Relaxed structures from a DFT study of Os on Ir's site at the 1/2⟨110⟩ edge dislocation in Ir (Fm-3m)

They can include metastable forms and reference structures, such as a clean host or a free molecule. Learned potentials proposed many of the starting structures, and made any amorphous part.

The defect in the dipole's cell (Ir743Os), relaxed in PBEsol with the first 506 atoms held:
744
Lattice="42.242 0 0 0.0701 26.5451 2.3458 0 0 9.383" pbc="T T T"
Ir 19.674 1.133 0.743
Ir 2.668 1.22 0.73
Ir 16.853 1.278 0.72
Ir 5.489 1.352 0.706
Ir 8.315 1.439 0.677
Ir 11.181 1.449 0.669
Ir 14.026 1.4 0.69
Ir 28.224 7.383 0.734
Ir 30.926 7.353 0.733
Ir 33.63 7.372 0.733
Ir 36.332 7.435 0.734
Ir 25.526 7.457 0.736
Ir 39.026 7.532 0.736
Ir 22.84 7.565 0.741
Ir 41.702 7.654 0.747
Ir 39.303 0.955 0.769
Ir 42.103 1.085 0.75
Ir 20.177 7.7 0.76
Ir 2.107 7.796 0.775
Ir 17.555 7.863 0.803
Ir 4.707 7.96 0.83
Ir 7.276 8.044 0.896
Ir 9.841 8.022 0.949
Ir 12.414 8.031 0.931
Ir 14.977 8.009 0.867
Ir 6.8 3.602 1.431
Ir 9.733 3.622 1.377
Ir 12.665 3.618 1.392
Ir 37.836 3.08 1.538
Ir 21.181 3.238 1.515
Ir 40.616 3.198 1.523
Ir 1.162 3.329 1.503
Ir 18.383 3.382 1.49
Ir 3.962 3.468 1.474
Ir 15.565 3.534 1.456
Ir 26.924 9.634 1.507
Ir 29.598 9.582 1.502
Ir 32.273 9.576 1.502
Ir 34.949 9.616 1.505
Ir 24.257 9.728 1.515
Ir 37.622 9.698 1.511
Ir 40.283 9.813 1.522
Ir 0.686 9.95 1.541
Ir 21.604 9.854 1.529
Ir 40.096 16.521 1.542
Ir 35.063 2.984 1.55
Ir 18.97 10.005 1.554
Ir 3.313 10.1 1.57
Ir 5.931 10.223 1.606
Ir 13.737 10.248 1.623
Ir 16.351 10.158 1.589
Ir 8.541 10.271 1.633
Ir 11.137 10.272 1.638
Ir 0.492 16.664 1.564
Ir 3.149 16.787 1.577
Ir 16.514 16.827 1.579
Ir 5.818 16.881 1.584
Ir 8.494 16.936 1.588
Ir 11.169 16.945 1.59
Ir 13.844 16.908 1.586
Ir 8.284 5.759 2.011
Ir 11.192 5.761 1.983
Ir 14.15 5.728 2.069
Ir 17.116 5.632 2.23
Ir 5.264 5.703 2.182
Ir 30.916 5.138 2.314
Ir 25.435 5.249 2.306
Ir 28.178 5.171 2.312
Ir 33.652 5.159 2.313
Ir 36.393 5.227 2.308
Ir 39.138 5.327 2.3
Ir 22.684 5.359 2.296
Ir 41.892 5.447 2.288
Ir 19.923 5.49 2.277
Ir 2.424 5.579 2.26
Ir 36.253 11.873 2.282
Ir 38.904 11.98 2.296
Ir 41.544 12.115 2.315
Ir 20.355 12.164 2.323
Ir 1.937 12.261 2.339
Ir 41.312 18.822 2.337
Ir 40.864 25.39 2.347
Ir 1.424 25.523 2.329
Ir 4.221 25.648 2.309
Ir 18.241 25.573 2.321
Ir 7.017 25.749 2.291
Ir 15.44 25.696 2.301
Ir 9.823 25.798 2.282
Ir 12.638 25.779 2.285
Ir 17.726 12.317 2.352
Ir 4.569 12.395 2.368
Ir 15.094 12.433 2.383
Ir 7.204 12.476 2.398
Ir 9.835 12.503 2.415
Ir 12.462 12.49 2.409
Ir 1.739 18.95 2.353
Ir 4.428 19.056 2.357
Ir 7.128 19.131 2.358
Ir 15.235 19.091 2.356
Ir 9.832 19.166 2.358
Ir 12.534 19.152 2.358
Ir 38.052 25.254 2.368
Ir 6.901 1.404 3.036
Ir 12.611 1.437 3.022
Ir 9.741 1.451 3.015
Ir 37.904 0.892 3.124
Ir 40.702 1.019 3.105
Ir 1.263 1.153 3.086
Ir 18.266 1.205 3.077
Ir 4.078 1.289 3.065
Ir 15.44 1.345 3.052
Ir 26.874 7.415 3.08
Ir 29.575 7.362 3.079
Ir 32.278 7.357 3.079
Ir 34.981 7.399 3.079
Ir 24.181 7.507 3.083
Ir 37.68 7.48 3.08
Ir 21.505 7.63 3.094
Ir 40.367 7.59 3.086
Ir 0.788 7.722 3.104
Ir 18.86 7.777 3.123
Ir 3.413 7.877 3.145
Ir 37.529 14.145 3.074
Ir 40.161 14.284 3.102
Ir 0.554 14.429 3.126
Ir 19.109 14.479 3.132
Ir 3.196 14.561 3.144
Ir 16.465 14.604 3.149
Ir 0.226 21.094 3.146
Ir 2.979 21.211 3.135
Ir 5.723 21.307 3.128
Ir 13.938 21.339 3.125
Ir 16.682 21.254 3.132
Ir 8.463 21.368 3.123
Ir 11.2 21.38 3.123
Ir 16.264 7.949 3.179
Ir 5.994 8.019 3.209
Ir 13.695 8.034 3.247
Ir 5.849 14.661 3.157
Ir 8.505 14.715 3.168
Ir 11.159 14.723 3.171
Ir 13.813 14.687 3.163
Ir 39.701 20.963 3.17
Ir 8.557 8.041 3.273
Ir 11.129 8.018 3.297
Ir 8.262 3.624 3.741
Ir 11.193 3.619 3.722
Ir 19.783 3.308 3.849
Ir 2.56 3.398 3.836
Ir 5.374 3.54 3.803
Ir 16.979 3.456 3.82
Ir 14.134 3.597 3.773
Ir 28.261 9.602 3.85
Ir 30.936 9.573 3.847
Ir 33.611 9.59 3.849
Ir 36.449 3.028 3.89
Ir 39.225 3.137 3.877
Ir 42.009 3.262 3.859
Ir 25.59 9.676 3.856
Ir 36.286 9.652 3.853
Ir 22.928 9.787 3.867
Ir 38.954 9.752 3.861
Ir 20.285 9.927 3.886
Ir 41.608 9.879 3.876
Ir 2.001 10.024 3.9
Ir 17.659 10.085 3.916
Ir 4.623 10.17 3.934
Ir 38.783 16.446 3.872
Ir 41.413 16.594 3.9
Ir 1.818 16.728 3.917
Ir 4.482 16.838 3.927
Ir 17.845 16.773 3.92
Ir 7.156 16.914 3.933
Ir 9.832 16.946 3.935
Ir 12.507 16.933 3.934
Ir 15.18 16.873 3.929
Ir 40.962 23.214 3.93
Ir 1.507 23.342 3.911
Ir 4.286 23.459 3.897
Ir 7.058 23.548 3.886
Ir 15.374 23.501 3.892
Ir 9.83 23.593 3.882
Ir 12.601 23.575 3.884
Ir 15.043 10.213 3.953
Ir 7.238 10.257 3.968
Ir 9.84 10.274 3.984
Ir 12.435 10.265 3.979
Ir 9.744 5.763 4.33
Ir 6.777 5.737 4.43
Ir 12.648 5.752 4.35
Ir 15.676 5.691 4.517
Ir 24.061 5.301 4.647
Ir 37.765 5.274 4.65
Ir 21.305 5.423 4.634
Ir 40.514 5.385 4.641
Ir 1.031 5.513 4.623
Ir 3.833 5.646 4.58
Ir 18.526 5.561 4.604
Ir 34.925 11.836 4.621
Ir 37.58 11.921 4.634
Ir 5.619 25.703 4.646
Ir 14.04 25.745 4.637
Ir 8.418 25.781 4.63
Ir 11.232 25.798 4.628
Ir 29.547 5.148 4.66
Ir 32.284 5.142 4.66
Ir 26.807 5.205 4.655
Ir 35.022 5.188 4.657
Ir 40.225 12.045 4.651
Ir 0.62 12.187 4.672
Ir 19.04 12.241 4.683
Ir 3.253 12.332 4.699
Ir 5.886 12.443 4.729
Ir 16.41 12.382 4.713
Ir 13.778 12.468 4.744
Ir 39.99 18.75 4.668
Ir 0.401 18.888 4.692
Ir 3.081 19.006 4.701
Ir 16.582 19.046 4.701
Ir 5.777 19.098 4.703
Ir 13.885 19.127 4.703
Ir 8.48 19.154 4.704
Ir 11.183 19.165 4.704
Ir 39.46 25.323 4.703
Ir 42.266 25.457 4.684
Ir 2.823 25.587 4.665
Ir 16.84 25.638 4.656
Ir 8.52 12.495 4.755
Ir 11.148 12.501 4.761
Ir 19.675 1.132 5.434
Ir 42.103 1.085 5.442
Ir 2.668 1.22 5.422
Ir 16.853 1.279 5.411
Ir 5.489 1.353 5.398
Ir 8.315 1.439 5.369
Ir 11.181 1.449 5.36
Ir 14.027 1.4 5.381
Ir 28.224 7.383 5.425
Ir 30.926 7.353 5.424
Ir 33.63 7.372 5.425
Ir 36.332 7.435 5.425
Ir 25.526 7.457 5.427
Ir 39.026 7.532 5.428
Ir 22.84 7.565 5.433
Ir 41.702 7.653 5.439
Ir 38.845 14.211 5.434
Ir 39.303 0.955 5.46
Ir 20.177 7.7 5.451
Ir 2.107 7.796 5.467
Ir 17.555 7.863 5.494
Ir 4.706 7.96 5.521
Ir 41.478 14.357 5.46
Ir 1.874 14.498 5.481
Ir 17.789 14.546 5.487
Ir 4.521 14.617 5.497
Ir 7.177 14.694 5.509
Ir 9.832 14.725 5.517
Ir 12.485 14.711 5.514
Ir 15.139 14.652 5.502
Ir 41.089 21.03 5.501
Ir 1.604 21.155 5.486
Ir 4.352 21.263 5.477
Ir 7.094 21.343 5.471
Ir 15.309 21.3 5.474
Ir 9.832 21.38 5.468
Ir 12.568 21.366 5.469
Ir 7.276 8.044 5.588
Ir 9.841 8.022 5.641
Ir 12.414 8.031 5.622
Ir 14.977 8.009 5.559
Ir 15.564 3.534 6.148
Ir 6.8 3.602 6.122
Ir 9.733 3.622 6.068
Ir 12.665 3.618 6.084
Ir 35.063 2.984 6.241
Ir 37.836 3.08 6.229
Ir 21.181 3.238 6.207
Ir 40.616 3.198 6.214
Ir 1.162 3.329 6.194
Ir 18.384 3.381 6.181
Ir 3.962 3.468 6.166
Ir 26.924 9.634 6.198
Ir 29.598 9.582 6.194
Ir 32.273 9.576 6.193
Ir 34.949 9.616 6.197
Ir 24.257 9.728 6.206
Ir 37.622 9.698 6.203
Ir 40.283 9.813 6.213
Ir 0.686 9.95 6.232
Ir 21.604 9.854 6.221
Ir 18.97 10.005 6.245
Ir 40.096 16.521 6.234
Ir 2.897 23.403 6.249
Ir 16.763 23.449 6.244
Ir 5.673 23.508 6.236
Ir 13.988 23.544 6.232
Ir 8.444 23.577 6.229
Ir 11.215 23.592 6.228
Ir 3.313 10.1 6.262
Ir 5.931 10.223 6.298
Ir 13.737 10.248 6.314
Ir 16.351 10.158 6.28
Ir 8.541 10.271 6.324
Ir 11.137 10.272 6.33
Ir 0.492 16.664 6.256
Ir 3.149 16.787 6.269
Ir 16.514 16.827 6.271
Ir 5.818 16.881 6.276
Ir 8.494 16.936 6.28
Ir 11.169 16.945 6.281
Ir 13.844 16.908 6.277
Ir 39.565 23.145 6.288
Ir 0.115 23.28 6.266
Ir 8.284 5.759 6.702
Ir 11.192 5.761 6.675
Ir 14.15 5.728 6.76
Ir 17.116 5.632 6.922
Ir 5.264 5.703 6.873
Ir 30.916 5.138 7.006
Ir 25.435 5.249 6.998
Ir 28.178 5.17 7.004
Ir 33.652 5.159 7.005
Ir 36.393 5.227 7
Ir 39.138 5.327 6.992
Ir 22.684 5.359 6.987
Ir 41.892 5.447 6.98
Ir 19.923 5.49 6.968
Ir 2.424 5.579 6.952
Ir 36.253 11.873 6.973
Ir 38.904 11.98 6.988
Ir 41.544 12.115 7.006
Ir 20.355 12.164 7.015
Ir 1.936 12.261 7.031
Ir 17.726 12.317 7.043
Ir 41.312 18.822 7.029
Ir 1.739 18.95 7.044
Ir 4.428 19.056 7.048
Ir 7.128 19.131 7.049
Ir 15.235 19.091 7.048
Ir 9.832 19.166 7.05
Ir 12.534 19.152 7.049
Ir 40.864 25.39 7.039
Ir 1.424 25.523 7.02
Ir 4.221 25.648 7.001
Ir 18.241 25.573 7.013
Ir 7.017 25.749 6.983
Ir 15.441 25.696 6.992
Ir 9.823 25.798 6.973
Ir 12.638 25.779 6.977
Ir 4.569 12.395 7.059
Ir 15.094 12.433 7.075
Ir 7.204 12.476 7.089
Ir 9.835 12.503 7.106
Ir 12.462 12.49 7.101
Ir 38.052 25.254 7.06
Ir 15.44 1.345 7.743
Ir 6.901 1.405 7.728
Ir 12.611 1.437 7.714
Ir 9.741 1.451 7.706
Ir 37.904 0.892 7.816
Ir 40.702 1.019 7.797
Ir 1.264 1.153 7.778
Ir 18.266 1.205 7.769
Ir 4.078 1.289 7.756
Ir 26.874 7.415 7.772
Ir 29.575 7.362 7.77
Ir 32.278 7.357 7.77
Ir 34.981 7.399 7.771
Ir 24.181 7.507 7.775
Ir 37.68 7.48 7.772
Ir 21.505 7.63 7.786
Ir 40.367 7.59 7.777
Ir 0.788 7.722 7.796
Ir 18.86 7.777 7.815
Ir 3.413 7.877 7.837
Ir 37.529 14.145 7.766
Ir 40.161 14.284 7.794
Ir 0.554 14.429 7.817
Ir 19.109 14.479 7.824
Ir 3.196 14.561 7.835
Ir 16.465 14.604 7.841
Ir 5.849 14.661 7.849
Ir 0.226 21.094 7.838
Ir 2.979 21.211 7.827
Ir 5.723 21.307 7.819
Ir 13.938 21.339 7.817
Ir 16.682 21.254 7.824
Ir 8.463 21.368 7.815
Ir 11.2 21.38 7.814
Ir 16.264 7.949 7.87
Ir 5.994 8.019 7.9
Ir 13.695 8.034 7.938
Ir 8.505 14.715 7.86
Ir 11.159 14.723 7.863
Ir 13.813 14.687 7.855
Ir 39.701 20.963 7.862
Ir 8.558 8.041 7.964
Ir 11.129 8.018 7.988
Ir 8.262 3.625 8.433
Ir 11.194 3.619 8.413
Ir 19.783 3.308 8.541
Ir 2.56 3.398 8.527
Ir 5.374 3.54 8.494
Ir 16.979 3.456 8.511
Ir 14.134 3.597 8.465
Ir 28.261 9.602 8.542
Ir 30.935 9.573 8.539
Ir 33.611 9.59 8.54
Ir 25.59 9.676 8.547
Ir 36.286 9.652 8.545
Ir 36.449 3.028 8.582
Ir 39.225 3.137 8.568
Ir 42.009 3.262 8.551
Ir 22.928 9.787 8.558
Ir 38.954 9.752 8.553
Ir 20.285 9.927 8.577
Ir 41.608 9.879 8.567
Ir 2.001 10.024 8.591
Ir 17.659 10.085 8.608
Ir 4.623 10.17 8.625
Ir 15.043 10.213 8.644
Ir 38.783 16.446 8.564
Ir 41.413 16.594 8.592
Ir 1.818 16.728 8.609
Ir 4.482 16.838 8.619
Ir 17.845 16.773 8.612
Ir 7.156 16.914 8.624
Ir 9.832 16.946 8.627
Ir 12.507 16.933 8.625
Ir 15.18 16.873 8.62
Ir 40.962 23.214 8.622
Ir 1.507 23.342 8.603
Ir 4.286 23.459 8.588
Ir 7.058 23.548 8.577
Ir 15.374 23.501 8.583
Ir 9.83 23.593 8.574
Ir 12.601 23.575 8.575
Ir 7.238 10.257 8.659
Ir 9.84 10.274 8.675
Ir 12.435 10.265 8.671
Ir 9.744 5.764 9.022
Ir 12.648 5.752 9.041
Ir 6.776 5.737 9.122
Ir 15.676 5.691 9.209
Ir 26.807 5.205 9.347
Ir 35.022 5.188 9.348
Ir 24.061 5.301 9.339
Ir 37.765 5.274 9.342
Ir 21.305 5.423 9.326
Ir 40.515 5.385 9.332
Ir 1.031 5.513 9.315
Ir 3.833 5.646 9.271
Ir 18.526 5.561 9.295
Ir 34.925 11.836 9.313
Ir 37.58 11.921 9.326
Ir 40.225 12.045 9.342
Ir 16.84 25.638 9.348
Ir 5.619 25.703 9.337
Ir 14.04 25.745 9.329
Ir 8.418 25.781 9.322
Ir 11.232 25.798 9.319
Ir 29.547 5.148 9.351
Ir 32.284 5.142 9.352
Ir 0.62 12.187 9.363
Ir 19.04 12.241 9.374
Ir 3.253 12.332 9.39
Ir 5.886 12.443 9.421
Ir 16.41 12.382 9.404
Ir 8.52 12.495 9.446
Ir 13.777 12.468 9.436
Ir 39.99 18.75 9.36
Ir 0.401 18.888 9.384
Ir 3.081 19.006 9.393
Ir 16.582 19.046 9.392
Ir 5.777 19.098 9.395
Ir 13.885 19.127 9.395
Ir 8.48 19.154 9.395
Ir 11.183 19.165 9.395
Ir 39.46 25.323 9.395
Ir 42.266 25.457 9.375
Ir 2.823 25.587 9.356
Ir 11.148 12.501 9.452
Ir 38.845 14.211 10.126
Ir 41.478 14.357 10.152
Ir 1.874 14.498 10.172
Ir 17.789 14.546 10.179
Ir 4.521 14.617 10.188
Ir 7.177 14.694 10.201
Ir 9.832 14.725 10.209
Ir 12.485 14.711 10.206
Ir 15.139 14.652 10.194
Ir 41.089 21.03 10.192
Ir 1.604 21.155 10.178
Ir 4.352 21.263 10.168
Ir 7.094 21.343 10.162
Ir 15.309 21.3 10.166
Ir 9.832 21.38 10.16
Ir 12.568 21.366 10.161
Ir 2.897 23.403 10.941
Ir 16.763 23.449 10.936
Ir 5.673 23.508 10.928
Ir 13.988 23.544 10.924
Ir 8.444 23.577 10.92
Ir 11.215 23.592 10.92
Ir 39.565 23.145 10.979
Ir 0.115 23.28 10.957
Ir 30.901 0.724 0.812
Ir 33.711 0.749 0.806
Ir 28.088 0.764 0.806
Ir 36.508 0.835 0.789
Ir 25.288 0.858 0.786
Ir 22.486 0.989 0.765
Ir 26.747 3.003 1.549
Ir 23.97 3.108 1.534
Ir 32.248 16.249 1.452
Ir 27.048 16.296 1.474
Ir 29.652 16.253 1.452
Ir 34.855 16.274 1.472
Ir 24.431 16.402 1.509
Ir 37.471 16.373 1.508
Ir 21.809 16.564 1.544
Ir 29.521 2.939 1.556
Ir 32.293 2.933 1.556
Ir 19.171 16.71 1.566
Ir 30.953 18.502 2.13
Ir 25.809 18.538 2.236
Ir 28.375 18.513 2.157
Ir 33.524 18.476 2.17
Ir 36.091 18.518 2.239
Ir 28.289 11.824 2.27
Ir 30.942 11.796 2.264
Ir 33.596 11.812 2.27
Ir 25.635 11.898 2.283
Ir 22.989 12.016 2.3
Ir 23.226 18.708 2.299
Ir 38.678 18.671 2.3
Ir 20.594 18.866 2.337
Ir 21.051 25.432 2.343
Ir 17.924 18.993 2.352
Ir 29.532 25.085 2.425
Ir 32.399 25.072 2.422
Ir 35.232 25.132 2.398
Ir 26.698 25.15 2.397
Ir 23.874 25.282 2.366
Ir 29.633 14.03 3.023
Ir 32.26 14.022 3.022
Ir 27.002 14.075 3.044
Ir 34.893 14.055 3.043
Ir 26.687 0.806 3.143
Ir 35.111 0.785 3.144
Ir 23.887 0.922 3.122
Ir 21.082 1.059 3.099
Ir 24.37 14.176 3.076
Ir 21.741 14.327 3.107
Ir 19.436 21.139 3.144
Ir 29.494 0.736 3.156
Ir 32.31 0.73 3.158
Ir 36.885 20.833 3.231
Ir 25.074 20.865 3.248
Ir 22.204 21.001 3.167
Os 28.079 20.775 3.421
Ir 33.893 20.767 3.403
Ir 30.909 20.761 3.456
Ir 25.741 16.339 3.836
Ir 28.351 16.271 3.806
Ir 30.948 16.256 3.794
Ir 33.549 16.254 3.805
Ir 36.162 16.313 3.836
Ir 30.908 2.928 3.902
Ir 28.134 2.964 3.9
Ir 33.677 2.95 3.899
Ir 25.359 3.052 3.888
Ir 22.579 3.168 3.871
Ir 23.122 16.483 3.873
Ir 20.493 16.64 3.902
Ir 20.948 23.256 3.927
Ir 18.157 23.39 3.907
Ir 26.615 22.943 3.995
Ir 35.345 22.937 3.996
Ir 23.753 23.103 3.955
Ir 38.166 23.076 3.957
Ir 29.465 22.908 4.054
Ir 32.414 22.888 4.056
Ir 27.095 18.512 4.542
Ir 29.66 18.519 4.481
Ir 32.24 18.497 4.484
Ir 34.807 18.481 4.549
Ir 29.615 11.805 4.611
Ir 32.269 11.799 4.611
Ir 26.962 11.856 4.622
Ir 24.311 11.951 4.637
Ir 24.523 18.615 4.615
Ir 37.381 18.586 4.617
Ir 21.671 12.087 4.656
Ir 21.917 18.793 4.667
Ir 19.262 18.933 4.691
Ir 25.279 25.216 4.725
Ir 36.643 25.188 4.727
Ir 22.462 25.357 4.699
Ir 19.645 25.503 4.677
Ir 28.11 25.115 4.763
Ir 30.979 25.081 4.774
Ir 33.816 25.088 4.756
Ir 28.319 14.046 5.376
Ir 30.947 14.021 5.365
Ir 33.576 14.031 5.376
Ir 25.686 14.117 5.405
Ir 36.211 14.092 5.404
Ir 23.055 14.249 5.438
Ir 30.901 0.725 5.505
Ir 33.712 0.75 5.499
Ir 28.089 0.764 5.497
Ir 36.508 0.834 5.48
Ir 25.287 0.86 5.479
Ir 22.485 0.989 5.457
Ir 20.426 14.405 5.466
Ir 23.614 20.929 5.533
Ir 38.298 20.896 5.537
Ir 20.819 21.074 5.5
Ir 18.059 21.2 5.483
Ir 26.556 20.821 5.667
Ir 35.39 20.794 5.668
Ir 29.485 20.777 5.783
Ir 32.4 20.758 5.787
Ir 29.652 16.259 6.142
Ir 32.247 16.25 6.141
Ir 29.521 2.939 6.247
Ir 32.294 2.933 6.248
Ir 26.747 3.003 6.24
Ir 23.969 3.108 6.227
Ir 27.048 16.29 6.166
Ir 34.854 16.274 6.164
Ir 24.433 16.405 6.2
Ir 37.472 16.372 6.2
Ir 21.81 16.564 6.235
Ir 19.171 16.71 6.258
Ir 25.164 23.027 6.315
Ir 36.758 23.003 6.32
Ir 22.351 23.182 6.286
Ir 19.551 23.326 6.262
Ir 28.032 22.932 6.394
Ir 30.958 22.903 6.408
Ir 33.885 22.899 6.376
Ir 30.953 18.513 6.816
Ir 25.815 18.547 6.924
Ir 28.38 18.487 6.86
Ir 33.525 18.477 6.861
Ir 36.091 18.518 6.93
Ir 28.289 11.824 6.961
Ir 30.942 11.796 6.955
Ir 33.596 11.812 6.961
Ir 25.635 11.897 6.974
Ir 22.989 12.016 6.992
Ir 23.23 18.71 6.991
Ir 38.678 18.672 6.992
Ir 20.595 18.867 7.028
Ir 17.925 18.994 7.043
Ir 21.052 25.432 7.033
Ir 29.536 25.085 7.114
Ir 32.398 25.073 7.115
Ir 35.23 25.131 7.087
Ir 26.691 25.154 7.089
Ir 23.873 25.283 7.058
Ir 29.634 14.028 7.714
Ir 32.26 14.022 7.712
Ir 27.003 14.073 7.736
Ir 34.893 14.054 7.734
Ir 29.493 0.736 7.849
Ir 32.309 0.729 7.849
Ir 26.687 0.805 7.835
Ir 35.111 0.786 7.836
Ir 23.888 0.92 7.813
Ir 21.082 1.06 7.791
Ir 24.37 14.177 7.767
Ir 21.741 14.327 7.798
Ir 19.436 21.139 7.835
Ir 36.884 20.833 7.923
Ir 25.024 20.859 7.924
Ir 22.21 21.003 7.861
Ir 28.05 20.784 8.099
Ir 33.861 20.768 8.102
Ir 30.965 20.758 8.151
Ir 25.74 16.339 8.527
Ir 28.352 16.268 8.497
Ir 30.951 16.253 8.486
Ir 33.549 16.254 8.496
Ir 36.162 16.313 8.527
Ir 30.908 2.928 8.593
Ir 28.134 2.965 8.591
Ir 33.679 2.952 8.592
Ir 25.359 3.051 8.579
Ir 22.577 3.17 8.563
Ir 23.123 16.483 8.565
Ir 20.493 16.64 8.593
Ir 23.754 23.107 8.649
Ir 38.166 23.076 8.649
Ir 20.948 23.256 8.618
Ir 18.156 23.39 8.598
Ir 35.338 22.934 8.686
Ir 26.582 22.953 8.692
Ir 29.503 22.91 8.751
Ir 32.411 22.902 8.755
Ir 27.098 18.501 9.233
Ir 29.666 18.502 9.175
Ir 32.242 18.498 9.179
Ir 34.807 18.481 9.24
Ir 29.615 11.805 9.302
Ir 32.268 11.8 9.303
Ir 26.962 11.856 9.313
Ir 24.311 11.952 9.328
Ir 21.67 12.087 9.348
Ir 24.526 18.617 9.307
Ir 37.381 18.587 9.309
Ir 21.917 18.792 9.359
Ir 19.263 18.933 9.384
Ir 28.11 25.112 9.445
Ir 33.821 25.092 9.449
Ir 25.286 25.211 9.419
Ir 36.641 25.187 9.417
Ir 22.458 25.359 9.392
Ir 19.647 25.503 9.369
Ir 30.963 25.077 9.467
Ir 28.318 14.045 10.068
Ir 30.947 14.021 10.056
Ir 33.576 14.032 10.067
Ir 25.685 14.118 10.097
Ir 36.211 14.092 10.095
Ir 23.055 14.248 10.129
Ir 20.426 14.405 10.158
Ir 23.622 20.929 10.235
Ir 38.297 20.897 10.229
Ir 20.819 21.073 10.19
Ir 18.059 21.2 10.174
Ir 26.556 20.813 10.375
Ir 35.395 20.794 10.352
Ir 29.494 20.767 10.482
Ir 32.402 20.756 10.497
Ir 25.162 23.025 11.012
Ir 36.758 23.004 11.01
Ir 22.351 23.181 10.978
Ir 19.551 23.325 10.953
Ir 28.035 22.908 11.084
Ir 30.96 22.905 11.103
Ir 33.89 22.9 11.069
